Relaxed structures from a DFT study of interstitial H in amorphous In-Zn oxide (In:Zn = 1:1)

They can include metastable forms and reference structures, such as a clean host or a free molecule. Learned potentials proposed many of the starting structures, and made any amorphous part.

A periodic cell (HIn36O90Zn36, charge +1), relaxed in r2SCAN:
163
Lattice="12.8149 0 0 0 12.8149 0 0 0 12.8149" pbc="T T T"
O 11.16 11.964 0.382
O 3.009 9.15 0.493
O 1.104 11.597 0.504
In 5.184 12.643 0.639
In 9.689 10.459 0.689
O 6.424 1.55 0.772
Zn 4.897 8.969 0.841
O 8.857 3.736 1.098
Zn 7.596 5.19 1.242
Zn 11.723 1.956 1.308
In 4.631 5.561 1.273
O 0.658 6.384 1.33
O 3.836 3.536 1.44
O 11.598 3.886 1.472
O 8.309 6.964 1.486
O 5.455 10.761 1.5
In 10.449 7.167 1.568
Zn 2.025 10.317 1.648
In 8.303 0.89 1.657
Zn 12.62 12.332 1.719
O 5.55 7.476 1.837
In 2.295 2.077 2.037
O 10.747 9.134 1.955
O 8.662 11.713 2.088
O 4.092 0.938 2.348
O 0.379 1.262 2.319
O 10.142 1.477 2.461
In 5.524 2.581 2.466
O 6.197 4.625 2.476
Zn 1.634 7.29 2.735
H 4.019 10.917 2.733
Zn 6.974 10.969 2.691
In 9.868 3.599 2.94
In 12.716 4.949 2.873
O 3.372 6.24 2.948
Zn 7.285 7.849 2.876
O 1.126 9.138 2.999
O 10.733 5.907 3.134
O 3.165 11.211 3.132
O 12.027 11.562 3.322
O 7.202 1.601 3.376
O 1.539 3.528 3.362
Zn 12.012 9.604 3.386
Zn 4.67 7.493 3.649
Zn 10.386 12.719 3.67
O 7.55 9.496 3.819
O 11.585 3.492 4.13
Zn 4.091 12.792 4.087
Zn 0.177 2.112 4.229
O 0.905 6.135 4.302
O 5.934 11.844 4.28
O 8.551 4.465 4.403
In 2.827 4.79 4.389
Zn 2.429 9.738 4.382
O 4.671 3.647 4.521
In 6.44 4.891 4.505
O 6.428 6.992 4.474
Zn 9.777 6.13 4.75
O 4.129 8.954 4.663
O 1.645 0.866 4.814
O 11.568 0.763 5.063
In 0.266 12.152 5.091
O 9.113 12.206 5.115
In 7.264 0.48 5.18
O 11.241 9.802 5.193
In 9.178 9.894 5.248
In 5.778 10.012 5.351
O 9.238 7.699 5.718
O 1.262 10.466 5.742
O 4.33 0.865 5.821
Zn 11.291 3.562 6.027
O 7.101 2.345 6.228
Zn 5.075 2.66 6.153
O 2.812 5.637 6.3
In 0.634 5.907 6.404
Zn 2.456 1.041 6.531
O 0.29 3.839 6.476
In 8.505 3.904 6.549
O 10.263 5.203 6.454
In 7.22 7.384 6.482
O 7.507 9.721 6.538
O 6.73 5.213 6.561
Zn 12.517 9.451 6.604
In 10.465 0.311 6.804
O 4.632 10.64 7.02
O 10.098 2.373 7.082
O 12.377 7.559 7.149
Zn 2.658 10.453 7.241
O 6.905 12.72 7.245
Zn 3.693 7.202 7.261
Zn 4.889 12.499 7.308
O 5.454 7.948 7.405
O 12.505 0.484 7.593
In 10.355 7.017 7.595
O 2.418 8.6 7.699
O 9.81 11.376 7.712
Zn 0.262 2.366 7.766
O 2.259 2.638 7.821
O 2.492 12.33 7.821
Zn 7.877 11.201 7.877
O 5.112 3.054 8.061
Zn 2.609 4.59 8.103
Zn 5.614 4.992 8.164
O 8.282 6.851 8.221
O 12.762 10.171 8.432
In 6.891 1.814 8.458
Zn 5.373 9.524 8.473
O 8.23 3.719 8.614
O 1.039 5.761 8.581
O 3.937 5.857 8.756
O 10.194 8.654 9.026
In 0.765 12.175 9.034
O 5.009 0.532 9.072
In 1.034 7.936 9.053
O 8.757 0.914 9.338
In 3.499 1.901 9.293
In 9.954 2.64 9.289
In 10.864 10.573 9.287
O 12.049 3.006 9.379
Zn 8.244 8.413 9.357
O 7.241 10.012 9.354
Zn 12.363 5.022 9.538
O 10.649 5.903 9.47
In 8.395 5.455 9.87
O 6.236 5.495 9.99
O 4.651 10.198 10.177
O 1.646 1.004 10.257
O 11.673 12.203 10.396
Zn 4.769 12.152 10.464
O 6.657 2.251 10.634
O 3.712 3.411 10.646
In 4.473 6.643 10.678
O 2.647 7.762 10.679
O 1.398 10.898 10.696
Zn 7.703 0.443 10.894
Zn 5.57 3.868 10.854
In 10.734 7.62 10.9
O 0.031 7.664 10.865
O 8.553 7.275 10.979
In 0.516 2.553 11.122
O 9.366 3.857 11.067
In 2.975 9.749 11.337
In 6.558 10.026 11.349
O 0.22 4.644 11.451
O 10.782 9.696 11.587
O 6.423 12.082 11.64
Zn 10.636 0.448 11.753
O 5.682 8.102 11.872
In 12.501 10.828 11.9
Zn 2.015 0.135 12.073
In 1.292 6.475 12.14
O 3.721 12.141 12.088
O 11.585 2.112 12.168
In 7.778 2.93 12.276
O 8.875 1.005 12.38
Zn 3.186 3.576 12.426
In 10.965 4.311 12.371
O 3.368 5.685 12.359
O 6.322 4.593 12.62
O 10.783 6.361 12.572
Zn 7.552 7.635 12.589
O 1.885 2.067 12.754
O 7.969 9.568 12.795

A periodic cell (HIn36O90Zn36, charge +1), relaxed in HSE06:
163
Lattice="12.8149 0 0 0 12.8149 0 0 0 12.8149" pbc="T T T"
O 3.017 9.175 0.448
O 11.151 11.951 0.379
O 1.095 11.607 0.487
In 5.203 12.631 0.627
In 9.682 10.459 0.687
O 6.423 1.517 0.774
Zn 4.896 8.973 0.828
O 8.747 3.626 1.202
Zn 11.705 1.988 1.327
Zn 7.567 5.147 1.269
In 4.598 5.563 1.309
O 0.703 6.332 1.315
O 3.835 3.54 1.446
O 11.534 3.917 1.468
O 8.278 6.932 1.468
O 5.454 10.769 1.502
In 10.396 7.154 1.564
Zn 2.032 10.32 1.616
In 8.307 0.916 1.669
Zn 12.611 12.346 1.7
O 5.518 7.472 1.837
O 10.71 9.113 1.943
In 2.295 2.089 2.04
O 8.63 11.727 2.042
O 0.377 1.274 2.306
O 4.083 0.961 2.354
In 5.533 2.574 2.433
O 10.144 1.466 2.492
O 6.15 4.62 2.498
Zn 1.613 7.272 2.737
H 4.019 10.928 2.706
Zn 6.972 10.973 2.704
In 12.696 4.943 2.865
Zn 7.259 7.832 2.866
In 9.852 3.586 2.962
O 3.364 6.24 2.979
O 1.127 9.132 2.967
O 10.729 5.927 3.135
O 3.169 11.215 3.107
O 12.032 11.553 3.3
O 7.173 1.582 3.384
O 1.534 3.536 3.356
Zn 11.997 9.592 3.358
Zn 4.675 7.486 3.671
Zn 10.395 12.72 3.703
O 7.559 9.481 3.798
O 11.579 3.485 4.123
Zn 4.124 12.799 4.076
Zn 0.176 2.107 4.228
O 0.876 6.119 4.294
Zn 2.435 9.739 4.343
O 5.945 11.838 4.306
O 8.542 4.454 4.415
In 2.817 4.786 4.394
In 6.433 4.877 4.519
O 6.432 6.968 4.476
O 4.657 3.68 4.567
O 4.14 8.972 4.65
O 1.635 0.866 4.818
Zn 9.771 6.122 4.757
In 0.3 12.129 5.021
O 11.6 0.715 5.098
O 9.11 12.203 5.122
In 7.279 0.478 5.191
O 11.215 9.771 5.165
In 9.163 9.872 5.213
In 5.768 10.015 5.368
O 9.224 7.692 5.727
O 1.261 10.454 5.708
O 4.317 0.866 5.825
Zn 11.281 3.575 6.025
O 7.115 2.339 6.241
Zn 5.086 2.647 6.162
O 2.787 5.656 6.287
In 0.626 5.909 6.393
Zn 2.447 1.032 6.537
O 0.273 3.856 6.49
O 10.247 5.205 6.462
In 7.224 7.373 6.481
O 7.511 9.732 6.511
In 8.501 3.904 6.562
O 6.742 5.212 6.565
Zn 12.503 9.448 6.586
In 10.502 0.322 6.836
O 4.619 10.649 7.022
O 10.092 2.377 7.079
O 12.371 7.547 7.141
Zn 2.636 10.455 7.236
Zn 3.698 7.211 7.266
Zn 4.889 12.507 7.309
O 6.9 12.728 7.253
O 5.46 7.968 7.361
In 10.351 7.017 7.599
O 12.475 0.548 7.684
O 2.415 8.601 7.724
O 9.815 11.418 7.747
Zn 0.265 2.403 7.802
O 2.271 2.648 7.829
O 2.455 12.324 7.815
Zn 7.889 11.202 7.856
O 5.137 3.05 8.075
Zn 2.62 4.608 8.083
Zn 5.636 4.984 8.181
O 8.287 6.858 8.222
O 12.748 10.221 8.389
In 6.899 1.809 8.465
Zn 5.382 9.533 8.46
O 8.25 3.739 8.627
O 1.042 5.754 8.566
O 3.958 5.865 8.754
In 1.056 7.886 9.049
O 10.217 8.661 9.028
In 0.755 12.189 9.04
O 4.983 0.539 9.076
O 8.758 0.947 9.348
In 3.508 1.923 9.297
In 9.952 2.655 9.286
O 7.237 9.998 9.339
In 10.883 10.577 9.276
O 12.029 3.032 9.412
Zn 8.273 8.418 9.36
Zn 12.368 5.035 9.539
O 10.654 5.918 9.471
In 8.408 5.467 9.873
O 6.247 5.5 10.009
O 4.646 10.189 10.179
O 1.647 1.015 10.266
O 11.67 12.193 10.408
Zn 4.77 12.144 10.463
O 6.685 2.252 10.635
O 3.732 3.408 10.657
In 4.486 6.629 10.686
O 2.659 7.73 10.682
O 1.386 10.87 10.679
O 0.048 7.606 10.837
Zn 7.705 0.457 10.914
Zn 5.592 3.857 10.868
In 10.754 7.627 10.9
O 8.58 7.271 10.974
In 0.514 2.543 11.126
O 9.389 3.882 11.095
In 2.962 9.725 11.294
In 6.564 10.022 11.326
O 0.247 4.634 11.451
O 10.823 9.679 11.593
O 6.43 12.062 11.622
Zn 10.643 0.456 11.771
O 5.689 8.109 11.857
In 12.502 10.844 11.893
Zn 2.028 0.16 12.088
In 1.313 6.464 12.137
O 3.736 12.196 12.09
O 11.6 2.121 12.181
In 7.808 2.933 12.27
In 11.03 4.338 12.335
O 8.881 1.018 12.391
Zn 3.189 3.578 12.43
O 3.391 5.689 12.368
O 6.346 4.554 12.623
O 10.802 6.373 12.578
Zn 7.556 7.638 12.568
O 7.99 9.569 12.748
O 1.877 2.09 12.764

A periodic cell (HIn36O90Zn36, charge -1), relaxed in r2SCAN:
163
Lattice="12.8149 0 0 0 12.8149 0 0 0 12.8149" pbc="T T T"
O 8.093 9.645 0.02
O 11.2 11.882 0.306
O 1.166 11.541 0.366
O 3.154 9.345 0.547
In 5.197 12.648 0.637
O 6.441 1.57 0.759
Zn 5.032 8.999 0.822
In 9.841 10.35 0.799
O 8.842 3.803 1.001
Zn 7.524 5.254 1.19
In 4.534 5.544 1.238
Zn 11.751 1.92 1.372
O 5.644 10.79 1.375
O 3.823 3.471 1.472
O 11.58 3.844 1.498
O 8.407 6.95 1.468
In 10.655 7.074 1.523
Zn 12.657 12.271 1.55
In 8.317 0.867 1.629
O 0.247 6.516 1.551
O 5.583 7.41 1.755
Zn 2.196 10.462 1.75
In 2.291 2.027 2.102
O 8.806 11.73 2.12
O 10.633 8.984 2.169
O 4.113 0.888 2.306
O 0.395 1.144 2.352
In 5.523 2.581 2.449
O 10.129 1.489 2.462
O 6.164 4.638 2.454
Zn 7.081 10.971 2.615
Zn 1.572 7.266 2.823
In 9.783 3.601 2.919
Zn 7.394 7.845 2.86
In 12.6 4.902 3.002
O 3.331 6.272 2.972
O 1.134 9.11 2.964
O 12.021 11.438 3.115
O 10.605 5.811 3.153
O 7.234 1.654 3.34
O 1.474 3.556 3.299
Zn 12.034 9.499 3.416
O 2.501 11.54 3.391
Zn 4.73 7.502 3.558
Zn 10.432 12.603 3.576
O 7.559 9.528 3.816
Zn 4.046 12.636 3.996
O 11.495 3.414 4.161
O 5.948 11.899 4.188
Zn 0.082 2.094 4.3
O 0.867 6.1 4.349
O 4.2 9.137 4.28
Zn 2.433 9.736 4.338
O 8.477 4.458 4.386
In 2.782 4.765 4.353
O 6.476 7.036 4.43
O 4.641 3.67 4.517
In 6.39 4.95 4.481
In 0.663 12.111 4.512
Zn 9.652 6.202 4.741
O 1.669 1.114 4.818
O 11.758 0.512 4.964
O 9.097 12.263 5.01
In 7.267 0.51 5.136
O 11.185 9.714 5.146
In 5.796 10.061 5.197
In 9.155 9.934 5.338
O 1.208 10.412 5.695
O 4.297 0.811 5.76
O 9.14 7.735 5.76
Zn 5.013 2.606 6.106
Zn 11.248 3.613 6.055
O 7.036 2.348 6.215
O 2.783 5.598 6.273
O 10.217 5.23 6.412
H 5.117 7.748 6.364
Zn 2.442 1.063 6.528
O 0.245 3.879 6.495
In 8.473 3.906 6.495
O 6.713 5.27 6.54
In 0.631 5.923 6.457
In 10.576 0.248 6.64
In 7.114 7.453 6.636
Zn 12.431 9.507 6.593
O 7.364 9.7 6.572
O 10.047 2.322 6.949
O 4.521 10.597 6.858
Zn 3.786 7.138 7.039
O 12.396 7.572 7.092
Zn 2.508 10.516 7.147
Zn 4.856 12.451 7.236
O 6.847 12.693 7.191
O 9.724 11.296 7.386
In 10.393 7.049 7.566
O 12.295 0.68 7.835
Zn 0.25 2.433 7.792
O 2.24 2.662 7.843
O 2.734 8.657 7.829
O 2.393 12.363 7.796
Zn 7.802 11.219 7.913
O 5.036 3.056 8.017
Zn 2.748 4.582 8.099
Zn 5.682 4.898 8.144
O 8.373 6.799 8.193
O 12.508 10.424 8.276
In 6.84 1.813 8.425
Zn 4.819 9.5 8.403
O 8.234 3.682 8.55
O 1.158 5.712 8.631
O 4.071 5.964 8.604
O 6.154 8.194 8.763
O 4.954 0.553 8.972
In 0.636 12.168 8.994
O 10.259 8.615 9.067
In 10.571 10.633 9.147
In 9.963 2.566 9.166
O 8.72 0.888 9.253
In 3.428 1.873 9.326
In 1.57 7.714 9.294
O 12.008 3.049 9.404
O 10.716 5.883 9.432
Zn 8.159 8.414 9.357
Zn 12.422 5.032 9.59
O 8.15 10.41 9.66
In 8.488 5.428 9.823
O 6.328 5.402 9.954
In 5.058 7.109 10.238
O 4.823 10.359 10.166
O 1.58 0.946 10.279
O 11.518 12.045 10.407
O 1.398 10.688 10.515
Zn 4.888 12.277 10.46
O 6.574 2.262 10.589
O 3.168 7.954 10.629
O 3.622 3.394 10.677
Zn 7.763 0.45 10.843
Zn 5.452 3.921 10.872
O 0.242 7.493 10.888
In 10.835 7.57 10.855
O 9.315 3.773 10.999
O 8.62 7.237 10.96
In 0.425 2.475 11.136
In 6.795 10.142 11.276
In 3.125 9.933 11.394
O 0.103 4.519 11.513
O 6.468 12.165 11.65
Zn 10.597 0.357 11.766
In 12.552 10.686 11.789
O 5.914 8.265 11.874
O 11.012 9.355 11.979
O 3.739 12.218 12.028
Zn 2.014 0.18 12.115
O 11.54 2.015 12.221
In 7.682 2.927 12.239
O 8.866 1.032 12.361
In 10.809 4.171 12.413
In 0.959 6.25 12.42
Zn 3.001 3.614 12.463
O 10.896 6.249 12.505
O 6.2 4.598 12.624
Zn 7.735 7.729 12.601
O 2.91 5.57 12.679
O 1.805 2.053 12.801

A periodic cell (HIn36O90Zn36, charge -1), relaxed in HSE06:
163
Lattice="12.8149 0 0 0 12.8149 0 0 0 12.8149" pbc="T T T"
O 11.202 11.878 0.311
O 1.158 11.553 0.363
O 3.179 9.392 0.522
In 5.2 12.647 0.634
O 6.444 1.558 0.762
Zn 5.046 9.008 0.8
In 9.864 10.345 0.799
O 8.835 3.811 1.012
Zn 7.502 5.251 1.2
In 4.509 5.536 1.256
Zn 11.719 1.933 1.374
O 5.675 10.805 1.362
O 3.825 3.466 1.468
O 11.562 3.856 1.493
O 8.399 6.948 1.455
In 10.642 7.055 1.526
In 8.309 0.865 1.639
O 0.236 6.486 1.564
Zn 12.664 12.274 1.559
O 5.555 7.401 1.743
Zn 2.18 10.46 1.738
In 2.284 2.039 2.079
O 10.644 8.966 2.144
O 8.813 11.734 2.112
O 4.096 0.897 2.299
O 0.387 1.166 2.327
In 5.519 2.572 2.43
O 10.105 1.5 2.474
O 6.143 4.623 2.46
Zn 7.088 10.979 2.634
Zn 1.554 7.246 2.83
Zn 7.371 7.836 2.848
In 9.784 3.609 2.917
In 12.597 4.882 3.006
O 3.327 6.263 2.985
O 1.137 9.095 2.955
O 12.032 11.438 3.12
O 10.6 5.804 3.153
O 7.191 1.614 3.34
O 1.485 3.549 3.3
Zn 12.024 9.499 3.411
O 2.494 11.531 3.393
Zn 4.73 7.499 3.558
Zn 10.415 12.591 3.587
O 7.55 9.517 3.81
Zn 4.035 12.645 3.991
O 11.497 3.405 4.153
O 5.937 11.887 4.211
Zn 0.063 2.053 4.266
O 0.862 6.07 4.346
O 4.2 9.113 4.327
Zn 2.433 9.734 4.32
O 8.468 4.43 4.381
In 2.781 4.761 4.353
O 6.476 7.01 4.416
O 4.636 3.694 4.542
In 6.389 4.938 4.481
In 0.655 12.084 4.532
Zn 9.644 6.181 4.748
O 1.636 1.078 4.834
O 11.743 0.485 4.966
O 9.074 12.248 5.017
In 7.259 0.497 5.147
O 11.157 9.727 5.138
In 5.786 10.062 5.214
In 9.136 9.918 5.309
O 9.127 7.728 5.75
O 1.21 10.391 5.692
O 4.282 0.817 5.764
Zn 11.236 3.622 6.044
Zn 5.021 2.6 6.108
O 7.044 2.335 6.222
O 2.771 5.61 6.261
O 10.181 5.217 6.417
In 0.629 5.924 6.448
H 5.155 7.74 6.359
Zn 2.431 1.048 6.534
O 0.213 3.904 6.535
In 8.461 3.895 6.495
O 6.723 5.27 6.534
In 10.589 0.261 6.65
In 7.127 7.448 6.625
Zn 12.422 9.491 6.582
O 7.372 9.701 6.553
O 4.518 10.596 6.87
O 10.047 2.321 6.953
Zn 3.795 7.141 7.038
O 12.34 7.542 7
Zn 2.496 10.491 7.16
Zn 4.838 12.457 7.243
O 6.829 12.699 7.202
O 9.735 11.342 7.412
In 10.384 7.041 7.561
O 12.308 0.685 7.831
Zn 0.246 2.448 7.815
O 2.246 2.66 7.839
O 2.385 12.343 7.798
O 2.737 8.635 7.862
Zn 7.818 11.23 7.901
O 5.052 3.066 8.021
Zn 2.753 4.587 8.068
Zn 5.692 4.909 8.148
O 8.379 6.813 8.189
O 12.516 10.448 8.251
In 6.833 1.816 8.427
Zn 4.835 9.514 8.418
O 8.24 3.701 8.548
O 1.16 5.706 8.621
O 4.072 5.972 8.612
O 6.162 8.199 8.754
O 4.93 0.576 8.981
In 0.639 12.175 8.986
O 10.291 8.621 9.064
In 10.602 10.633 9.124
In 9.946 2.584 9.159
O 8.702 0.924 9.258
In 3.421 1.896 9.33
In 1.679 7.619 9.349
O 11.982 3.045 9.42
O 10.725 5.9 9.427
Zn 8.184 8.423 9.353
Zn 12.42 5.029 9.592
O 8.139 10.402 9.65
In 8.5 5.442 9.815
O 6.343 5.418 9.959
In 5.112 7.13 10.233
O 4.824 10.371 10.178
O 1.566 0.971 10.27
O 11.51 12.034 10.408
O 1.406 10.728 10.532
Zn 4.895 12.286 10.462
O 6.595 2.278 10.596
O 3.639 3.396 10.679
O 3.238 7.959 10.656
In 10.867 7.577 10.848
Zn 7.754 0.49 10.86
Zn 5.468 3.926 10.872
O 8.655 7.236 10.948
O 0.287 7.442 10.887
O 9.312 3.795 11.005
In 0.4 2.466 11.143
In 6.818 10.166 11.276
In 3.128 9.95 11.378
O 0.09 4.502 11.516
O 6.473 12.171 11.644
Zn 10.592 0.354 11.78
In 12.556 10.706 11.787
O 5.958 8.293 11.862
O 11.066 9.341 11.984
O 3.75 12.262 12.031
Zn 2.015 0.185 12.1
O 11.526 2.018 12.223
In 7.69 2.94 12.251
O 8.863 1.047 12.379
In 10.803 4.181 12.41
In 0.927 6.215 12.447
Zn 2.997 3.619 12.455
O 10.913 6.256 12.506
O 6.201 4.585 12.63
Zn 7.778 7.756 12.582
O 2.88 5.566 12.713
O 1.796 2.063 12.791
O 8.138 9.666 12.804

A periodic cell (In36O90Zn36), relaxed in r2SCAN:
162
Lattice="12.8149 0 0 0 12.8149 0 0 0 12.8149" pbc="T T T"
O 1.825 2.052 0.032
O 8.069 9.605 0.046
O 11.179 11.873 0.33
O 1.169 11.541 0.399
O 3.125 9.281 0.547
In 5.192 12.652 0.64
O 6.451 1.567 0.775
Zn 5.005 8.979 0.812
In 9.815 10.339 0.849
O 8.857 3.77 1.049
Zn 7.565 5.231 1.237
In 4.572 5.543 1.254
Zn 11.771 1.907 1.403
O 5.626 10.767 1.351
O 3.84 3.485 1.518
O 11.595 3.821 1.536
O 0.302 6.495 1.528
O 8.381 6.952 1.523
In 8.333 0.871 1.647
In 10.63 7.102 1.556
Zn 12.642 12.28 1.556
O 5.584 7.446 1.804
Zn 2.196 10.447 1.75
O 8.766 11.722 2.13
In 2.305 2.032 2.151
O 4.13 0.89 2.313
O 10.577 8.989 2.262
O 0.413 1.129 2.391
O 10.146 1.478 2.496
In 5.545 2.588 2.469
O 6.184 4.662 2.497
Zn 7.05 10.957 2.617
Zn 1.578 7.273 2.808
Zn 7.354 7.841 2.911
In 9.809 3.595 2.961
In 12.623 4.914 3.001
O 3.329 6.27 2.952
O 1.143 9.114 2.977
O 12.024 11.446 3.131
O 10.634 5.819 3.17
O 1.487 3.571 3.336
O 7.248 1.658 3.36
Zn 12.042 9.51 3.432
O 2.564 11.502 3.397
Zn 4.679 7.52 3.574
Zn 10.465 12.626 3.618
O 7.533 9.524 3.839
Zn 4.065 12.649 4.008
O 11.514 3.442 4.209
O 5.957 11.883 4.187
Zn 0.11 2.128 4.342
O 8.499 4.488 4.419
In 2.799 4.796 4.378
O 0.873 6.122 4.363
Zn 2.451 9.717 4.355
In 6.402 4.97 4.53
In 0.701 12.146 4.471
O 4.655 3.701 4.555
O 6.393 7.076 4.554
O 4.153 8.967 4.618
O 1.721 1.133 4.8
Zn 9.707 6.202 4.77
O 11.799 0.535 4.998
O 9.124 12.262 5.037
In 7.283 0.505 5.144
O 11.183 9.724 5.163
In 5.793 10.076 5.245
In 9.156 9.935 5.318
O 1.203 10.457 5.661
O 4.331 0.826 5.758
O 9.182 7.732 5.792
Zn 5.05 2.612 6.115
Zn 11.28 3.652 6.103
O 7.073 2.351 6.228
O 2.811 5.658 6.293
Zn 2.472 1.081 6.523
O 0.286 3.894 6.538
In 8.499 3.902 6.516
O 10.233 5.263 6.473
In 0.635 5.961 6.458
O 6.745 5.283 6.594
In 7.17 7.461 6.635
Zn 12.477 9.526 6.55
O 7.389 9.701 6.585
In 10.589 0.275 6.657
O 4.503 10.664 6.854
O 10.08 2.346 6.986
Zn 2.48 10.577 7.114
O 12.424 7.622 7.158
O 6.881 12.695 7.193
Zn 3.737 7.098 7.253
Zn 4.886 12.488 7.252
O 9.749 11.315 7.435
In 10.406 7.083 7.616
Zn 0.241 2.411 7.819
O 2.642 8.7 7.784
O 2.425 12.405 7.814
O 12.292 0.651 7.893
O 2.234 2.633 7.874
Zn 7.814 11.209 7.927
O 5.078 3.009 8.033
O 5.464 7.834 7.953
Zn 2.604 4.548 8.112
Zn 5.646 4.877 8.154
O 8.341 6.979 8.309
O 12.694 10.383 8.27
In 6.875 1.808 8.439
Zn 4.648 9.518 8.394
O 8.266 3.725 8.577
O 1.093 5.778 8.625
O 3.967 5.746 8.736
O 4.994 0.533 9.007
In 0.711 12.196 9.05
In 10.773 10.666 9.07
In 9.971 2.584 9.211
In 1.366 7.865 9.214
O 10.397 8.665 9.162
O 8.733 0.895 9.281
In 3.483 1.883 9.334
O 12.023 3.054 9.434
O 10.704 5.917 9.46
Zn 8.41 8.493 9.501
Zn 12.408 5.034 9.607
O 7.95 10.317 9.648
O 6.329 5.468 9.948
In 8.489 5.457 9.853
O 4.815 10.285 10.147
In 4.905 7.035 10.202
O 1.617 0.956 10.322
O 11.57 12.021 10.442
O 3.07 7.968 10.527
Zn 4.862 12.221 10.456
O 6.614 2.292 10.6
O 1.378 10.668 10.553
O 3.694 3.328 10.748
Zn 7.747 0.469 10.868
Zn 5.493 3.95 10.884
O 0.238 7.526 10.933
O 9.333 3.794 11.032
O 8.668 7.238 11.03
In 10.88 7.551 10.957
In 0.458 2.49 11.17
In 3.1 9.896 11.4
In 6.743 10.134 11.355
O 0.128 4.54 11.528
O 6.448 12.168 11.652
Zn 10.612 0.353 11.786
O 5.88 8.195 11.793
In 12.547 10.657 11.855
O 3.734 12.147 12.037
O 11.043 9.298 12.138
Zn 2.038 0.182 12.157
O 11.567 2.006 12.245
In 7.707 2.931 12.265
O 8.878 1.026 12.375
In 1.057 6.261 12.402
Zn 3.052 3.592 12.503
In 10.835 4.157 12.452
O 6.241 4.614 12.648
O 3.011 5.578 12.628
O 10.863 6.22 12.574
Zn 7.696 7.691 12.632

A periodic cell (HIn36O90Zn36, charge +1), relaxed in r2SCAN:
163
Lattice="12.8149 0 0 0 12.8149 0 0 0 12.8149" pbc="T T T"
O 1.848 2.078 0.02
O 11.115 11.917 0.329
O 1.093 11.575 0.436
O 3.049 9.313 0.554
In 9.645 10.41 0.643
In 5.2 12.733 0.587
O 6.475 1.569 0.779
Zn 4.825 8.749 0.756
O 8.888 3.698 1.099
Zn 7.623 5.151 1.264
In 4.657 5.473 1.292
O 0.632 6.411 1.319
Zn 11.822 1.965 1.359
O 3.864 3.466 1.477
O 11.617 3.876 1.486
O 8.328 6.928 1.476
In 10.472 7.134 1.541
O 5.424 10.78 1.567
Zn 12.553 12.325 1.589
In 8.374 0.901 1.658
O 5.595 7.397 1.802
Zn 2.074 10.469 1.764
O 10.728 9.105 1.898
O 8.588 11.696 1.958
In 2.317 2.022 2.138
H 4.712 10.777 2.231
O 4.148 0.869 2.333
O 0.414 1.16 2.39
O 10.208 1.456 2.493
In 5.554 2.533 2.507
O 6.23 4.571 2.495
Zn 1.651 7.288 2.717
Zn 7.045 11.018 2.807
In 12.72 4.97 2.872
O 3.386 6.226 2.944
Zn 7.312 7.823 2.862
In 9.887 3.583 2.953
O 1.134 9.11 2.976
O 10.73 5.891 3.128
O 12.041 11.492 3.199
O 1.528 3.578 3.316
Zn 12.019 9.542 3.327
O 7.25 1.569 3.378
O 2.576 11.52 3.391
Zn 4.687 7.474 3.626
Zn 10.552 12.735 3.723
O 7.572 9.46 3.803
Zn 4.05 12.678 4.084
O 11.581 3.504 4.167
O 0.91 6.149 4.304
O 4.202 9.133 4.317
O 5.945 11.814 4.297
Zn 0.195 2.206 4.369
O 8.556 4.453 4.405
In 2.815 4.793 4.402
Zn 2.42 9.738 4.382
O 4.658 3.643 4.537
In 6.436 4.867 4.52
O 6.42 6.969 4.455
In 0.737 12.179 4.518
Zn 9.778 6.12 4.745
O 1.785 1.151 4.799
O 11.854 0.609 5.07
O 11.208 9.658 5.095
O 9.179 12.224 5.06
In 7.309 0.468 5.19
In 9.187 9.878 5.214
In 5.762 9.963 5.394
O 9.211 7.672 5.716
O 1.242 10.498 5.729
O 4.351 0.832 5.809
Zn 11.299 3.599 6.074
O 7.093 2.338 6.217
Zn 5.071 2.624 6.151
O 2.806 5.674 6.305
In 0.628 5.959 6.408
O 0.314 3.873 6.469
In 8.514 3.875 6.537
O 10.254 5.213 6.468
In 7.218 7.361 6.464
Zn 12.479 9.549 6.526
O 7.537 9.743 6.518
Zn 2.478 1.08 6.556
O 6.729 5.202 6.571
In 10.649 0.271 6.739
O 10.104 2.333 7.021
O 4.572 10.667 6.996
O 12.376 7.617 7.145
O 5.403 8.077 7.175
Zn 2.588 10.512 7.222
O 6.921 12.714 7.243
Zn 3.676 7.223 7.282
Zn 4.913 12.506 7.296
In 10.346 7.046 7.578
O 9.845 11.383 7.649
Zn 0.285 2.45 7.821
O 2.467 8.658 7.787
O 2.451 12.391 7.835
O 12.406 0.657 7.861
O 2.271 2.69 7.871
Zn 7.918 11.205 7.853
O 5.119 3.024 8.068
Zn 2.597 4.635 8.115
Zn 5.625 4.944 8.176
O 8.251 6.847 8.219
Zn 5.306 9.539 8.438
O 12.738 10.192 8.384
In 6.903 1.795 8.466
O 8.254 3.682 8.603
O 1.035 5.815 8.587
O 3.969 5.885 8.745
In 0.969 8.027 9.033
O 10.161 8.67 9.012
O 5.009 0.511 9.076
In 0.74 12.204 9.057
In 9.981 2.577 9.247
In 3.508 1.895 9.316
Zn 8.22 8.409 9.344
O 7.198 10.002 9.309
In 10.848 10.583 9.252
O 8.743 0.883 9.362
O 12.033 3.082 9.423
O 10.635 5.932 9.45
Zn 12.361 5.074 9.559
In 8.408 5.431 9.852
O 6.239 5.452 9.997
O 4.627 10.171 10.183
O 1.658 1.004 10.313
O 11.665 12.162 10.408
Zn 4.754 12.126 10.457
O 6.645 2.221 10.648
O 1.354 10.792 10.625
O 3.711 3.394 10.69
In 4.444 6.585 10.703
O 2.627 7.731 10.764
Zn 7.694 0.42 10.922
Zn 5.569 3.842 10.889
In 10.703 7.613 10.89
O 0.002 7.699 10.856
O 9.375 3.833 11.048
O 8.525 7.265 10.964
In 0.522 2.567 11.137
In 6.541 9.981 11.302
In 2.941 9.744 11.354
O 0.228 4.655 11.464
O 10.724 9.668 11.582
Zn 10.647 0.442 11.743
O 6.411 12.041 11.667
O 5.656 8.052 11.841
In 12.482 10.758 11.872
Zn 2.003 0.175 12.137
In 1.272 6.476 12.129
O 3.72 12.184 12.089
O 11.614 2.088 12.21
In 7.799 2.923 12.261
O 8.892 1.008 12.372
In 10.957 4.268 12.379
O 3.367 5.645 12.4
Zn 3.156 3.544 12.474
O 10.765 6.32 12.542
O 6.336 4.584 12.638
Zn 7.54 7.587 12.589
O 7.875 9.532 12.81
